Relaxed structures: P63/mmc Ta3AlC2(0001) on Fm-3m Ag(111)

12 cells of Ta3AlC2(0001) on 13 of Ag(111), with [1-100] along [3-41]; the film is strained by −2.5% and −2.5% in the plane and +2.1% along its normal. The learned potential PET-MAD placed the film on the substrate, for up to three pairs of terminations. DFT then relaxed up to 6 Å on each side of the interface, with the rest of the substrate held and the rest of the film rigid, and the same atoms of each slab alone.

The interface (65 Ag, 24 Al, 48 C and 72 Ta atoms), relaxed in r2SCAN+rVV10:
209
Lattice="-2.8869 10.0004 0 -7.2172 -7.5003 0 0 0 43.2" pbc="T T F"
Ag -7.216 -5.835 7.034
Ag -5.772 -3.334 7.034
Ag -7.216 -0.834 7.034
Ag -4.329 -0.834 7.034
Ag -1.442 -0.834 7.034
Ag -8.659 1.666 7.034
Ag -5.772 1.666 7.034
Ag -2.886 1.666 7.034
Ag -7.216 4.166 7.034
Ag -4.329 4.166 7.034
Ag -1.442 4.166 7.034
Ag -5.772 6.666 7.034
Ag -2.886 6.666 7.034
Ag -5.773 -5.004 9.393
Ag -7.216 -2.504 9.393
Ag -4.329 -2.504 9.393
Ag -8.659 -0.004 9.393
Ag -5.773 -0.004 9.393
Ag -2.886 -0.004 9.393
Ag -7.216 2.496 9.393
Ag -4.329 2.496 9.393
Ag -1.442 2.496 9.393
Ag -5.773 4.996 9.393
Ag -2.886 4.996 9.393
Ag -4.329 7.497 9.393
Ag -2.886 9.997 9.393
Ag -7.217 -4.167 11.743
Ag -4.33 -4.167 11.743
Ag -8.661 -1.667 11.743
Ag -5.774 -1.667 11.743
Ag -2.887 -1.667 11.743
Ag -7.217 0.833 11.743
Ag -4.33 0.833 11.743
Ag -1.443 0.833 11.743
Ag -8.661 3.334 11.743
Ag -5.774 3.334 11.743
Ag -2.887 3.334 11.743
Ag -4.33 5.834 11.743
Ag -2.887 8.334 11.743
Ag -4.296 4.139 14.045
Ag -7.25 4.163 14.037
Ag -5.743 6.7 14.043
Ag -7.198 -5.836 14.133
Ag -5.731 -3.274 14.079
Ag -7.202 -0.824 14.115
Ag -4.326 -0.766 14.108
Ag -1.446 -0.837 14.136
Ag -8.695 1.636 14.115
Ag -5.819 1.675 14.089
Ag -2.868 1.686 14.133
Ag -1.377 4.155 14.113
Ag -2.84 6.622 14.086
Ag -5.8 4.984 16.265
Ag -5.706 -4.751 16.437
Ag -4.107 -2.338 16.437
Ag -4.527 2.46 16.449
Ag -4.188 7.296 16.44
Ag -7.141 -2.42 16.514
Ag -8.665 -0.065 16.526
Ag -0.063 -0.029 16.502
Ag -5.83 0.066 16.523
Ag -2.843 0.086 16.503
Ag -1.367 2.475 16.506
Ag -7.436 2.626 16.461
Ag -2.879 4.756 16.456
Ta -5.715 -5.83 18.953
Ta -7.882 -3.698 18.953
Ta -5.036 -2.888 18.957
Ta -2.139 -2.002 18.953
Ta -7.162 -0.785 18.973
Ta -4.282 0.044 18.96
Ta -1.385 0.881 18.964
Ta -9.314 1.302 18.96
Ta -6.401 2.107 18.961
Ta -3.513 2.983 18.952
Ta -5.706 5.056 18.959
Ta -2.82 5.932 18.955
C -7.393 -5.37 20.221
C -4.513 -4.548 20.21
C -6.685 -2.452 20.241
C -3.813 -1.626 20.225
C -0.907 -0.788 20.223
C -8.839 -0.362 20.245
C -5.954 0.46 20.245
C -3.072 1.305 20.219
C -8.102 2.535 20.232
C -5.221 3.388 20.212
C -2.343 4.238 20.223
C -4.518 6.312 20.212
Ta -3.312 -3.287 21.547
Ta -1.865 2.55 21.55
Ta -4.031 4.638 21.549
Ta -6.918 -7.04 21.553
Ta -6.192 -4.126 21.552
Ta -8.364 -2.035 21.561
Ta -5.473 -1.204 21.562
Ta -2.592 -0.365 21.55
Ta -7.638 0.884 21.565
Ta -4.746 1.723 21.554
Ta -6.911 3.798 21.55
Ta -3.318 7.554 21.553
C -5.712 -5.789 22.889
C -7.878 -3.704 22.891
C -4.992 -2.872 22.892
C -2.111 -2.034 22.89
C -7.158 -0.785 22.896
C -4.271 0.052 22.892
C -1.384 0.883 22.889
C -9.326 1.299 22.893
C -6.433 2.135 22.893
C -3.546 2.971 22.891
C -5.713 5.05 22.89
C -2.831 5.885 22.893
Ta -7.4 -5.367 24.191
Ta -4.513 -4.534 24.191
Ta -6.678 -2.45 24.191
Ta -3.791 -1.617 24.191
Ta -0.904 -0.783 24.191
Ta -8.843 -0.367 24.191
Ta -5.956 0.467 24.191
Ta -3.069 1.3 24.191
Ta -8.121 2.55 24.191
Ta -5.234 3.383 24.191
Ta -2.348 4.217 24.191
Ta -4.513 6.3 24.191
Al -6.915 -7.035 26.443
Al -6.194 -4.118 26.443
Al -3.307 -3.285 26.443
Al -8.359 -2.035 26.443
Al -5.472 -1.201 26.443
Al -2.585 -0.368 26.443
Al -7.637 0.882 26.443
Al -4.75 1.716 26.443
Al -1.863 2.549 26.443
Al -6.915 3.799 26.443
Al -4.028 4.632 26.443
Al -3.307 7.549 26.443
Ta -7.397 -5.368 28.694
Ta -4.51 -4.535 28.694
Ta -6.675 -2.451 28.694
Ta -3.788 -1.618 28.694
Ta -0.901 -0.785 28.694
Ta -8.84 -0.368 28.694
Ta -5.953 0.465 28.694
Ta -3.067 1.299 28.694
Ta -8.118 2.549 28.694
Ta -5.232 3.382 28.694
Ta -2.345 4.216 28.694
Ta -4.51 6.299 28.694
C -5.713 -5.785 30.004
C -7.878 -3.701 30.004
C -4.991 -2.868 30.004
C -2.104 -2.034 30.004
C -7.156 -0.784 30.004
C -4.269 0.049 30.004
C -1.382 0.882 30.004
C -9.321 1.299 30.004
C -6.435 2.132 30.004
C -3.548 2.966 30.004
C -5.713 5.049 30.004
C -2.826 5.883 30.004
Ta -6.915 -7.035 31.331
Ta -6.194 -4.118 31.331
Ta -3.307 -3.285 31.331
Ta -8.359 -2.035 31.331
Ta -5.472 -1.201 31.331
Ta -2.585 -0.368 31.331
Ta -7.637 0.882 31.331
Ta -4.75 1.716 31.331
Ta -1.863 2.549 31.331
Ta -6.915 3.799 31.331
Ta -4.029 4.632 31.331
Ta -3.307 7.549 31.331
C -7.396 -5.367 32.66
C -4.509 -4.534 32.66
C -6.674 -2.45 32.66
C -3.787 -1.617 32.66
C -0.9 -0.783 32.66
C -8.839 -0.367 32.66
C -5.952 0.467 32.66
C -3.065 1.3 32.66
C -8.117 2.55 32.66
C -5.23 3.383 32.66
C -2.344 4.217 32.66
C -4.509 6.3 32.66
Ta -5.712 -5.782 33.949
Ta -7.877 -3.699 33.949
Ta -4.99 -2.866 33.949
Ta -2.103 -2.032 33.949
Ta -7.155 -0.782 33.949
Ta -4.269 0.051 33.949
Ta -1.382 0.884 33.949
Ta -9.321 1.301 33.949
Ta -6.434 2.135 33.949
Ta -3.547 2.968 33.949
Ta -5.712 5.051 33.949
Ta -2.825 5.885 33.949
Al -6.906 -7.036 36.174
Al -6.184 -4.12 36.174
Al -3.297 -3.286 36.174
Al -8.349 -2.036 36.174
Al -5.463 -1.203 36.174
Al -2.576 -0.369 36.174
Al -7.628 0.881 36.174
Al -4.741 1.714 36.174
Al -1.854 2.548 36.174
Al -6.906 3.797 36.174
Al -4.019 4.631 36.174
Al -3.297 7.548 36.174

The strained slab of P63/mmc Ta3AlC2(0001) alone (24 Al, 48 C and 72 Ta atoms), relaxed in r2SCAN+rVV10:
144
Lattice="-2.8869 10.0004 0 -7.2172 -7.5003 0 0 0 30.24" pbc="T T F"
Ta -5.721 -5.779 6.531
Ta -7.886 -3.696 6.531
Ta -4.999 -2.862 6.531
Ta -2.112 -2.029 6.531
Ta -7.164 -0.779 6.531
Ta -4.277 0.055 6.531
Ta -1.39 0.888 6.531
Ta -9.329 1.305 6.531
Ta -6.442 2.138 6.531
Ta -3.555 2.972 6.531
Ta -5.721 5.055 6.531
Ta -2.834 5.888 6.531
C -7.402 -5.363 7.782
C -4.515 -4.53 7.782
C -6.68 -2.446 7.782
C -3.793 -1.613 7.782
C -0.906 -0.78 7.782
C -8.845 -0.363 7.782
C -5.958 0.47 7.782
C -3.072 1.304 7.782
C -8.124 2.554 7.782
C -5.237 3.387 7.782
C -2.35 4.221 7.782
C -4.515 6.304 7.782
Ta -6.919 -7.031 9.104
Ta -6.198 -4.114 9.104
Ta -3.311 -3.28 9.104
Ta -8.363 -2.03 9.104
Ta -5.476 -1.197 9.104
Ta -2.589 -0.364 9.104
Ta -7.641 0.886 9.104
Ta -4.754 1.72 9.104
Ta -1.867 2.553 9.104
Ta -6.919 3.803 9.104
Ta -4.032 4.637 9.104
Ta -3.311 7.553 9.104
C -5.717 -5.78 10.45
C -7.882 -3.697 10.45
C -4.995 -2.863 10.45
C -2.108 -2.03 10.45
C -7.16 -0.78 10.45
C -4.273 0.054 10.45
C -1.387 0.887 10.45
C -9.325 1.304 10.45
C -6.439 2.137 10.45
C -3.552 2.97 10.45
C -5.717 5.054 10.45
C -2.83 5.887 10.45
Ta -7.399 -5.364 11.757
Ta -4.513 -4.53 11.757
Ta -6.678 -2.447 11.757
Ta -3.791 -1.613 11.757
Ta -0.904 -0.78 11.757
Ta -8.843 -0.363 11.757
Ta -5.956 0.47 11.757
Ta -3.069 1.303 11.757
Ta -8.121 2.553 11.757
Ta -5.234 3.387 11.757
Ta -2.347 4.22 11.757
Ta -4.513 6.303 11.757
Al -6.915 -7.032 14.009
Al -6.193 -4.115 14.009
Al -3.307 -3.281 14.009
Al -8.358 -2.031 14.009
Al -5.472 -1.198 14.009
Al -2.585 -0.365 14.009
Al -7.637 0.885 14.009
Al -4.75 1.719 14.009
Al -1.863 2.552 14.009
Al -6.915 3.802 14.009
Al -4.028 4.636 14.009
Al -3.307 7.552 14.009
Ta -7.397 -5.365 16.259
Ta -4.51 -4.532 16.259
Ta -6.675 -2.448 16.259
Ta -3.788 -1.615 16.259
Ta -0.901 -0.781 16.259
Ta -8.84 -0.365 16.259
Ta -5.953 0.469 16.259
Ta -3.066 1.302 16.259
Ta -8.118 2.552 16.259
Ta -5.231 3.386 16.259
Ta -2.345 4.219 16.259
Ta -4.51 6.302 16.259
C -5.713 -5.781 17.57
C -7.878 -3.698 17.57
C -4.991 -2.864 17.57
C -2.104 -2.031 17.57
C -7.156 -0.781 17.57
C -4.269 0.052 17.57
C -1.382 0.886 17.57
C -9.321 1.302 17.57
C -6.434 2.136 17.57
C -3.547 2.969 17.57
C -5.713 5.053 17.57
C -2.826 5.886 17.57
Ta -6.915 -7.032 18.897
Ta -6.193 -4.115 18.897
Ta -3.307 -3.281 18.897
Ta -8.359 -2.031 18.897
Ta -5.472 -1.198 18.897
Ta -2.585 -0.365 18.897
Ta -7.637 0.886 18.897
Ta -4.75 1.719 18.897
Ta -1.863 2.552 18.897
Ta -6.915 3.802 18.897
Ta -4.028 4.636 18.897
Ta -3.307 7.553 18.897
C -7.395 -5.364 20.226
C -4.509 -4.53 20.226
C -6.674 -2.447 20.226
C -3.787 -1.613 20.226
C -0.9 -0.78 20.226
C -8.839 -0.363 20.226
C -5.952 0.47 20.226
C -3.065 1.303 20.226
C -8.117 2.553 20.226
C -5.23 3.387 20.226
C -2.343 4.22 20.226
C -4.509 6.304 20.226
Ta -5.712 -5.779 21.515
Ta -7.877 -3.696 21.515
Ta -4.99 -2.862 21.515
Ta -2.103 -2.029 21.515
Ta -7.155 -0.779 21.515
Ta -4.268 0.054 21.515
Ta -1.381 0.888 21.515
Ta -9.32 1.305 21.515
Ta -6.434 2.138 21.515
Ta -3.547 2.971 21.515
Ta -5.712 5.055 21.515
Ta -2.825 5.888 21.515
Al -6.906 -7.033 23.739
Al -6.184 -4.116 23.739
Al -3.297 -3.283 23.739
Al -8.349 -2.033 23.739
Al -5.462 -1.199 23.739
Al -2.575 -0.366 23.739
Al -7.627 0.884 23.739
Al -4.741 1.717 23.739
Al -1.854 2.551 23.739
Al -6.906 3.801 23.739
Al -4.019 4.634 23.739
Al -3.297 7.551 23.739

The interface (65 Ag, 24 Al, 48 C and 72 Ta atoms), relaxed in r2SCAN+rVV10:
209
Lattice="-2.8869 10.0004 0 -7.2172 -7.5003 0 0 0 43.2" pbc="T T F"
Ag -7.216 -5.835 7.131
Ag -5.772 -3.334 7.131
Ag -7.216 -0.834 7.131
Ag -4.329 -0.834 7.131
Ag -1.442 -0.834 7.131
Ag -8.659 1.666 7.131
Ag -5.772 1.666 7.131
Ag -2.886 1.666 7.131
Ag -7.216 4.166 7.131
Ag -4.329 4.166 7.131
Ag -1.442 4.166 7.131
Ag -5.772 6.666 7.131
Ag -2.886 6.666 7.131
Ag -5.773 -5.004 9.49
Ag -7.216 -2.504 9.49
Ag -4.329 -2.504 9.49
Ag -8.659 -0.004 9.49
Ag -5.773 -0.004 9.49
Ag -2.886 -0.004 9.49
Ag -7.216 2.496 9.49
Ag -4.329 2.496 9.49
Ag -1.442 2.496 9.49
Ag -5.773 4.996 9.49
Ag -2.886 4.996 9.49
Ag -4.329 7.497 9.49
Ag -2.886 9.997 9.49
Ag -7.217 -4.167 11.84
Ag -4.33 -4.167 11.84
Ag -8.661 -1.667 11.84
Ag -5.774 -1.667 11.84
Ag -2.887 -1.667 11.84
Ag -7.217 0.833 11.84
Ag -4.33 0.833 11.84
Ag -1.443 0.833 11.84
Ag -8.661 3.334 11.84
Ag -5.774 3.334 11.84
Ag -2.887 3.334 11.84
Ag -4.33 5.834 11.84
Ag -2.887 8.334 11.84
Ag -7.193 -0.851 14.137
Ag -1.48 4.148 14.141
Ag -7.245 -5.804 14.207
Ag -5.738 -3.345 14.17
Ag -4.293 -0.869 14.211
Ag -1.428 -0.806 14.226
Ag -5.792 1.621 14.209
Ag -2.916 1.638 14.222
Ag -8.665 1.708 14.184
Ag -4.35 4.132 14.192
Ag -7.216 4.169 14.204
Ag -5.718 6.662 14.214
Ag -2.869 6.702 14.151
Ag -7.289 -2.592 16.421
Ag -8.511 0.041 16.463
Ag -2.942 5.136 16.461
Ag -7.232 -7.368 16.628
Ag -5.858 -5.001 16.57
Ag -4.252 -2.612 16.601
Ag -5.72 -0.223 16.59
Ag -7.214 2.504 16.585
Ag -4.473 2.452 16.6
Ag -1.695 2.587 16.621
Ag -5.766 5.023 16.593
Ag -4.162 7.629 16.627
Ag -2.899 -0.025 16.682
Al -7.621 -5.12 18.84
Al -4.801 -4.237 18.837
Al -4.176 -1.244 18.844
Al -1.292 -0.572 18.846
Al -6.392 0.841 18.836
Al -3.359 1.573 18.844
Al -8.509 2.818 18.842
Al -5.604 3.604 18.833
Al -4.904 6.473 18.835
Al -7.006 -2.061 18.883
Al -9.308 -0.163 18.869
Al -2.615 4.395 18.873
Ta -7.269 -6.778 21.084
Ta -6.537 -3.842 21.075
Ta -3.666 -3.006 21.077
Ta -8.714 -1.769 21.087
Ta -5.826 -0.909 21.089
Ta -2.937 -0.096 21.087
Ta -8.004 1.15 21.082
Ta -5.097 1.988 21.079
Ta -2.196 2.807 21.087
Ta -7.269 4.066 21.075
Ta -4.381 4.889 21.075
Ta -3.679 7.807 21.089
C -6.069 -5.515 22.365
C -8.227 -3.433 22.373
C -5.348 -2.591 22.369
C -2.465 -1.764 22.377
C -7.515 -0.513 22.375
C -4.622 0.324 22.378
C -1.733 1.148 22.378
C -9.683 1.561 22.374
C -6.79 2.4 22.365
C -3.895 3.232 22.369
C -6.068 5.321 22.362
C -3.184 6.147 22.372
Ta -7.747 -5.1 23.697
Ta -4.864 -4.266 23.693
Ta -7.029 -2.18 23.697
Ta -4.145 -1.348 23.698
Ta -1.257 -0.516 23.699
Ta -9.197 -0.099 23.698
Ta -6.31 0.739 23.698
Ta -3.42 1.57 23.699
Ta -8.472 2.819 23.696
Ta -5.588 3.652 23.694
Ta -2.7 4.484 23.696
Ta -4.868 6.565 23.696
C -7.271 -6.766 25.024
C -6.549 -3.849 25.024
C -3.662 -3.015 25.024
C -8.714 -1.765 25.024
C -5.827 -0.932 25.024
C -2.94 -0.099 25.024
C -7.992 1.151 25.024
C -5.105 1.985 25.024
C -2.219 2.818 25.024
C -7.271 4.068 25.024
C -4.384 4.902 25.024
C -3.662 7.818 25.024
Ta -6.068 -5.516 26.334
Ta -8.233 -3.432 26.334
Ta -5.346 -2.599 26.334
Ta -2.459 -1.766 26.334
Ta -7.511 -0.515 26.334
Ta -4.624 0.318 26.334
Ta -1.737 1.151 26.334
Ta -9.676 1.568 26.334
Ta -6.789 2.401 26.334
Ta -3.902 3.235 26.334
Ta -6.068 5.318 26.334
Ta -3.181 6.152 26.334
Al -7.75 -5.098 28.584
Al -4.864 -4.265 28.584
Al -7.029 -2.181 28.584
Al -4.142 -1.348 28.584
Al -1.255 -0.515 28.584
Al -9.194 -0.098 28.584
Al -6.307 0.735 28.584
Al -3.42 1.569 28.584
Al -8.472 2.819 28.584
Al -5.585 3.652 28.584
Al -2.698 4.486 28.584
Al -4.863 6.569 28.584
Ta -6.068 -5.513 30.833
Ta -8.233 -3.43 30.833
Ta -5.347 -2.596 30.833
Ta -2.46 -1.763 30.833
Ta -7.512 -0.513 30.833
Ta -4.625 0.321 30.833
Ta -1.738 1.154 30.833
Ta -9.677 1.571 30.833
Ta -6.79 2.404 30.833
Ta -3.903 3.237 30.833
Ta -6.068 5.321 30.833
Ta -3.181 6.154 30.833
C -7.271 -6.764 32.137
C -6.549 -3.847 32.137
C -3.662 -3.014 32.137
C -8.714 -1.764 32.137
C -5.827 -0.931 32.137
C -2.94 -0.097 32.137
C -7.992 1.153 32.137
C -5.105 1.986 32.137
C -2.219 2.82 32.137
C -7.271 4.07 32.137
C -4.384 4.903 32.137
C -3.662 7.82 32.137
Ta -7.75 -5.097 33.487
Ta -4.863 -4.263 33.487
Ta -7.029 -2.18 33.487
Ta -4.142 -1.347 33.487
Ta -1.255 -0.513 33.487
Ta -9.194 -0.097 33.487
Ta -6.307 0.737 33.487
Ta -3.42 1.57 33.487
Ta -8.472 2.82 33.487
Ta -5.585 3.654 33.487
Ta -2.698 4.487 33.487
Ta -4.863 6.57 33.487
C -6.067 -5.511 34.806
C -8.232 -3.427 34.806
C -5.346 -2.594 34.806
C -2.459 -1.761 34.806
C -7.511 -0.511 34.806
C -4.624 0.323 34.806
C -1.737 1.156 34.806
C -9.676 1.573 34.806
C -6.789 2.406 34.806
C -3.902 3.24 34.806
C -6.067 5.323 34.806
C -3.18 6.156 34.806
Ta -7.271 -6.755 36.089
Ta -6.549 -3.839 36.089
Ta -3.662 -3.005 36.089
Ta -8.714 -1.755 36.089
Ta -5.827 -0.922 36.089
Ta -2.94 -0.089 36.089
Ta -7.992 1.162 36.089
Ta -5.105 1.995 36.089
Ta -2.219 2.828 36.089
Ta -7.27 4.078 36.089
Ta -4.384 4.912 36.089
Ta -3.662 7.829 36.089

The strained slab of P63/mmc Ta3AlC2(0001) alone (24 Al, 48 C and 72 Ta atoms), relaxed in r2SCAN+rVV10:
144
Lattice="-2.8869 10.0004 0 -7.2172 -7.5003 0 0 0 30.24" pbc="T T F"
Al -7.746 -5.103 6.488
Al -4.859 -4.27 6.488
Al -7.024 -2.186 6.488
Al -4.137 -1.353 6.488
Al -1.25 -0.519 6.488
Al -9.189 -0.103 6.488
Al -6.302 0.731 6.488
Al -3.415 1.564 6.488
Al -8.467 2.814 6.488
Al -5.581 3.648 6.488
Al -2.694 4.481 6.488
Al -4.859 6.564 6.488
Ta -7.266 -6.768 8.734
Ta -6.545 -3.851 8.734
Ta -3.658 -3.018 8.734
Ta -8.71 -1.768 8.734
Ta -5.823 -0.935 8.734
Ta -2.936 -0.101 8.734
Ta -7.988 1.149 8.734
Ta -5.101 1.982 8.734
Ta -2.214 2.816 8.734
Ta -7.266 4.066 8.734
Ta -4.379 4.899 8.734
Ta -3.658 7.816 8.734
C -6.064 -5.518 10.025
C -8.229 -3.434 10.025
C -5.343 -2.601 10.025
C -2.456 -1.768 10.025
C -7.508 -0.518 10.025
C -4.621 0.316 10.025
C -1.734 1.149 10.025
C -9.673 1.566 10.025
C -6.786 2.399 10.025
C -3.899 3.232 10.025
C -6.064 5.316 10.025
C -3.177 6.149 10.025
Ta -7.749 -5.101 11.36
Ta -4.862 -4.268 11.36
Ta -7.027 -2.184 11.36
Ta -4.141 -1.351 11.36
Ta -1.254 -0.517 11.36
Ta -9.193 -0.101 11.36
Ta -6.306 0.733 11.36
Ta -3.419 1.566 11.36
Ta -8.471 2.816 11.36
Ta -5.584 3.65 11.36
Ta -2.697 4.483 11.36
Ta -4.862 6.566 11.36
C -7.269 -6.767 12.673
C -6.547 -3.85 12.673
C -3.661 -3.017 12.673
C -8.713 -1.767 12.673
C -5.826 -0.934 12.673
C -2.939 -0.1 12.673
C -7.991 1.15 12.673
C -5.104 1.983 12.673
C -2.217 2.817 12.673
C -7.269 4.066 12.673
C -4.382 4.9 12.673
C -3.661 7.817 12.673
Ta -6.066 -5.517 13.983
Ta -8.231 -3.434 13.983
Ta -5.345 -2.601 13.983
Ta -2.458 -1.767 13.983
Ta -7.51 -0.517 13.983
Ta -4.623 0.316 13.983
Ta -1.736 1.15 13.983
Ta -9.675 1.566 13.983
Ta -6.788 2.4 13.983
Ta -3.901 3.233 13.983
Ta -6.066 5.316 13.983
Ta -3.179 6.15 13.983
Al -7.749 -5.1 16.233
Al -4.862 -4.266 16.233
Al -7.027 -2.183 16.233
Al -4.14 -1.35 16.233
Al -1.254 -0.516 16.233
Al -9.192 -0.1 16.233
Al -6.306 0.734 16.233
Al -3.419 1.567 16.233
Al -8.471 2.817 16.233
Al -5.584 3.651 16.233
Al -2.697 4.484 16.233
Al -4.862 6.567 16.233
Ta -6.067 -5.515 18.482
Ta -8.232 -3.431 18.482
Ta -5.345 -2.598 18.482
Ta -2.458 -1.764 18.482
Ta -7.51 -0.514 18.482
Ta -4.623 0.319 18.482
Ta -1.737 1.152 18.482
Ta -9.675 1.569 18.482
Ta -6.789 2.402 18.482
Ta -3.902 3.236 18.482
Ta -6.067 5.319 18.482
Ta -3.18 6.153 18.482
C -7.269 -6.766 19.786
C -6.547 -3.849 19.786
C -3.66 -3.016 19.786
C -8.713 -1.766 19.786
C -5.826 -0.932 19.786
C -2.939 -0.099 19.786
C -7.991 1.151 19.786
C -5.104 1.985 19.786
C -2.217 2.818 19.786
C -7.269 4.068 19.786
C -4.382 4.901 19.786
C -3.66 7.818 19.786
Ta -7.749 -5.098 21.135
Ta -4.862 -4.265 21.135
Ta -7.027 -2.182 21.135
Ta -4.14 -1.348 21.135
Ta -1.253 -0.515 21.135
Ta -9.192 -0.098 21.135
Ta -6.305 0.735 21.135
Ta -3.418 1.568 21.135
Ta -8.47 2.818 21.135
Ta -5.584 3.652 21.135
Ta -2.697 4.485 21.135
Ta -4.862 6.569 21.135
C -6.066 -5.513 22.454
C -8.231 -3.429 22.454
C -5.344 -2.596 22.454
C -2.457 -1.762 22.454
C -7.509 -0.512 22.454
C -4.622 0.321 22.454
C -1.736 1.154 22.454
C -9.675 1.571 22.454
C -6.788 2.405 22.454
C -3.901 3.238 22.454
C -6.066 5.321 22.454
C -3.179 6.155 22.454
Ta -7.269 -6.757 23.737
Ta -6.547 -3.84 23.737
Ta -3.66 -3.007 23.737
Ta -8.713 -1.757 23.737
Ta -5.826 -0.923 23.737
Ta -2.939 -0.09 23.737
Ta -7.991 1.16 23.737
Ta -5.104 1.993 23.737
Ta -2.217 2.827 23.737
Ta -7.269 4.077 23.737
Ta -4.382 4.91 23.737
Ta -3.66 7.827 23.737
